Relaxed structures: Pm-3m PrHg(110) on P4/mbm Hf3Ge2(100)

4 cells of PrHg(110) on 3 of Hf3Ge2(100), with [001] along [001]; the film is strained by −1.7% and −3.7% in the plane and +3.3% along its normal. The learned potential PET-MAD placed the film on the substrate, for up to three pairs of terminations. DFT then relaxed up to 6 Å on each side of the interface, with the rest of the substrate held and the rest of the film rigid, and the same atoms of each slab alone.

The interface (24 Ge, 36 Hf, 20 Hg and 20 Pr atoms), relaxed in r2SCAN+rVV10:
100
Lattice="3.6841 0 0 0 21.2649 0 0 0 40.32" pbc="T T F"
Ge 0 2.688 6.682
Ge 0 9.777 6.682
Ge 0 16.865 6.682
Hf 1.841 4.573 7.119
Hf 1.841 11.661 7.119
Hf 1.841 18.75 7.119
Hf 1.84 1.265 8.084
Hf 1.84 8.353 8.084
Hf 1.84 15.441 8.084
Ge 0 6.18 8.272
Ge 0 13.268 8.272
Ge 0 20.356 8.272
Hf 0.001 3.55 9.337
Hf 0.001 10.638 9.337
Hf 0.001 17.726 9.337
Ge 0 0.92 10.202
Ge 0 8.008 10.202
Ge 0 15.096 10.202
Hf 1.842 5.891 10.459
Hf 1.842 12.979 10.459
Hf 1.842 20.067 10.459
Hf 1.842 2.339 11.629
Hf 1.842 9.428 11.629
Hf 1.842 16.516 11.629
Ge 0 4.47 11.908
Ge 0 11.558 11.908
Ge 0 18.646 11.908
Hf 0 0 12.834
Hf 0 7.088 12.834
Hf 0 14.177 12.834
Ge 0 2.619 13.759
Ge 0 9.707 13.759
Ge 0 16.796 13.759
Hf 1.842 4.749 14.038
Hf 1.842 11.837 14.038
Hf 1.842 18.926 14.038
Hf 1.842 1.21 15.2
Hf 1.841 8.295 15.178
Hf 1.843 15.398 15.184
Ge 0 13.259 15.442
Ge 3.683 6.164 15.485
Ge 0 20.326 15.483
Hf 0 3.572 16.415
Hf 0 10.65 16.355
Hf 0 17.704 16.397
Ge 0 0.929 17.338
Ge 3.682 8.057 17.321
Ge 0.001 15.087 17.325
Hf 1.843 12.95 17.544
Hf 1.842 20.015 17.645
Hf 1.84 5.946 17.658
Hf 1.842 2.393 18.734
Hf 1.838 9.514 18.726
Hf 1.843 16.432 18.816
Ge 0.001 11.527 18.982
Ge 3.683 4.58 19.139
Ge 0 18.479 19.079
Hf 3.673 7.286 19.935
Hf 0.008 14.049 19.901
Hf 3.682 21.192 19.863
Hg 0.008 2.747 21.123
Hg 1.837 19.119 21.204
Pr 1.846 5.199 21.75
Hg 1.814 8.512 21.823
Pr 3.625 11.076 21.935
Pr 3.676 16.634 21.909
Hg 1.839 13.92 22.19
Pr 1.853 0.76 22.413
Pr 3.666 18.974 24.229
Pr 3.666 8.168 24.523
Pr 3.674 2.952 24.648
Hg 1.817 10.895 24.842
Pr 3.678 13.636 24.785
Hg 1.824 16.33 24.871
Hg 1.82 5.565 25.006
Hg 1.81 0.066 25.269
Pr 3.654 0.491 27.59
Hg 1.812 3.149 27.59
Pr 3.654 5.807 27.59
Hg 1.812 8.465 27.59
Pr 3.654 11.123 27.59
Hg 1.812 13.781 27.59
Pr 3.654 16.44 27.59
Hg 1.812 19.098 27.59
Pr 3.66 3.14 30.327
Pr 3.66 8.457 30.327
Pr 3.66 13.773 30.327
Pr 3.66 19.089 30.327
Hg 1.824 0.482 30.766
Hg 1.824 5.799 30.766
Hg 1.824 11.115 30.766
Hg 1.824 16.431 30.766
Hg 1.816 3.136 33.092
Hg 1.816 8.452 33.092
Hg 1.816 13.768 33.092
Hg 1.816 19.084 33.092
Pr 3.658 0.476 33.49
Pr 3.658 5.793 33.49
Pr 3.658 11.109 33.49
Pr 3.658 16.425 33.49

The strained slab of Pm-3m PrHg(110) alone (20 Hg and 20 Pr atoms), relaxed in r2SCAN+rVV10:
40
Lattice="3.6841 0 0 0 21.2649 0 0 0 25.6" pbc="T T F"
Pr 3.628 0.447 7.097
Pr 3.628 5.763 7.097
Pr 3.628 11.08 7.097
Pr 3.628 16.396 7.097
Hg 1.787 3.106 7.385
Hg 1.787 8.422 7.385
Hg 1.787 13.738 7.385
Hg 1.787 19.055 7.385
Hg 1.789 0.452 9.734
Hg 1.789 5.768 9.734
Hg 1.789 11.084 9.734
Hg 1.789 16.4 9.734
Pr 3.63 3.11 10.079
Pr 3.63 8.426 10.079
Pr 3.63 13.742 10.079
Pr 3.63 19.058 10.079
Pr 3.627 0.454 12.783
Hg 1.785 3.112 12.783
Pr 3.627 5.77 12.783
Hg 1.785 8.428 12.783
Pr 3.627 11.086 12.783
Hg 1.785 13.744 12.783
Pr 3.627 16.402 12.783
Hg 1.785 19.06 12.783
Pr 3.634 3.103 15.52
Pr 3.634 8.419 15.52
Pr 3.634 13.736 15.52
Pr 3.634 19.052 15.52
Hg 1.798 0.445 15.959
Hg 1.798 5.761 15.959
Hg 1.798 11.077 15.959
Hg 1.798 16.394 15.959
Hg 1.79 3.098 18.285
Hg 1.79 8.415 18.285
Hg 1.79 13.731 18.285
Hg 1.79 19.047 18.285
Pr 3.631 0.439 18.684
Pr 3.631 5.755 18.684
Pr 3.631 11.071 18.684
Pr 3.631 16.388 18.684

The interface (24 Ge, 36 Hf, 20 Hg and 20 Pr atoms), relaxed in r2SCAN+rVV10:
100
Lattice="3.6841 0 0 0 21.2649 0 0 0 40.32" pbc="T T F"
Hf 3.682 0.029 6.665
Hf 3.682 7.117 6.665
Hf 3.682 14.206 6.665
Ge 3.682 2.677 7.425
Ge 3.682 9.765 7.425
Ge 3.682 16.854 7.425
Hf 1.84 4.726 7.769
Hf 1.84 11.814 7.769
Hf 1.84 18.902 7.769
Hf 1.84 1.21 8.875
Hf 1.84 8.298 8.875
Hf 1.84 15.386 8.875
Ge 0 6.151 9.186
Ge 0 13.24 9.186
Ge 0 20.328 9.186
Hf 3.683 3.542 10.105
Hf 3.683 10.631 10.105
Hf 3.683 17.719 10.105
Ge 0.001 0.924 11.028
Ge 0.001 8.013 11.028
Ge 0.001 15.101 11.028
Hf 1.841 5.89 11.316
Hf 1.841 12.978 11.316
Hf 1.841 20.067 11.316
Hf 1.842 2.339 12.441
Hf 1.842 9.428 12.441
Hf 1.842 16.516 12.441
Ge 0 4.47 12.72
Ge 0 11.558 12.72
Ge 0 18.646 12.72
Hf 0 0 13.646
Hf 0 7.088 13.646
Hf 0 14.177 13.646
Ge 0 2.619 14.571
Ge 0 9.707 14.571
Ge 0 16.796 14.571
Hf 1.843 18.936 14.849
Hf 1.842 4.764 14.863
Hf 1.843 11.847 14.871
Hf 1.843 1.213 16.038
Hf 1.843 8.309 15.995
Hf 1.843 15.381 16.026
Ge 0 6.187 16.287
Ge 0.002 13.26 16.314
Ge 0.001 20.357 16.275
Hf 0 3.522 17.15
Hf 0.002 10.648 17.204
Hf 0.002 17.727 17.154
Ge 0.002 8.034 18.139
Ge 0.002 0.899 18.245
Ge 0.003 15.066 18.222
Hf 1.845 20.034 18.386
Hf 1.843 5.921 18.456
Hf 1.846 12.991 18.494
Hf 1.845 16.63 19.32
Hf 1.846 9.53 19.438
Hf 1.845 2.444 19.485
Ge 0.001 4.398 19.654
Ge 0.003 18.572 19.779
Ge 0.005 11.535 19.905
Hg 1.869 7.197 21.397
Pr 0.017 21.077 21.369
Pr 0.008 14.798 21.474
Hg 1.856 12.193 21.985
Hg 1.864 17.863 22.062
Hg 1.868 2.146 22.435
Pr 0.032 4.796 22.419
Pr 0.023 9.533 22.42
Hg 1.87 20.381 24.087
Pr 0.028 12.601 24.705
Pr 0.029 17.852 24.725
Pr 0.028 7.09 24.906
Hg 1.871 15.201 24.877
Pr 0.029 1.571 25.004
Hg 1.873 4.291 25.041
Hg 1.87 9.851 25.088
Hg 1.87 1.812 27.659
Pr 0.028 4.47 27.659
Hg 1.87 7.128 27.659
Pr 0.028 9.786 27.659
Hg 1.87 12.444 27.659
Pr 0.028 15.102 27.659
Hg 1.87 17.761 27.659
Pr 0.028 20.419 27.659
Pr 0.034 1.803 30.396
Pr 0.034 7.119 30.396
Pr 0.034 12.436 30.396
Pr 0.034 17.752 30.396
Hg 1.882 4.461 30.834
Hg 1.882 9.778 30.834
Hg 1.882 15.094 30.834
Hg 1.882 20.41 30.834
Hg 1.874 1.798 33.16
Hg 1.874 7.115 33.16
Hg 1.874 12.431 33.16
Hg 1.874 17.747 33.16
Pr 0.032 4.455 33.559
Pr 0.032 9.772 33.559
Pr 0.032 15.088 33.559
Pr 0.032 20.404 33.559
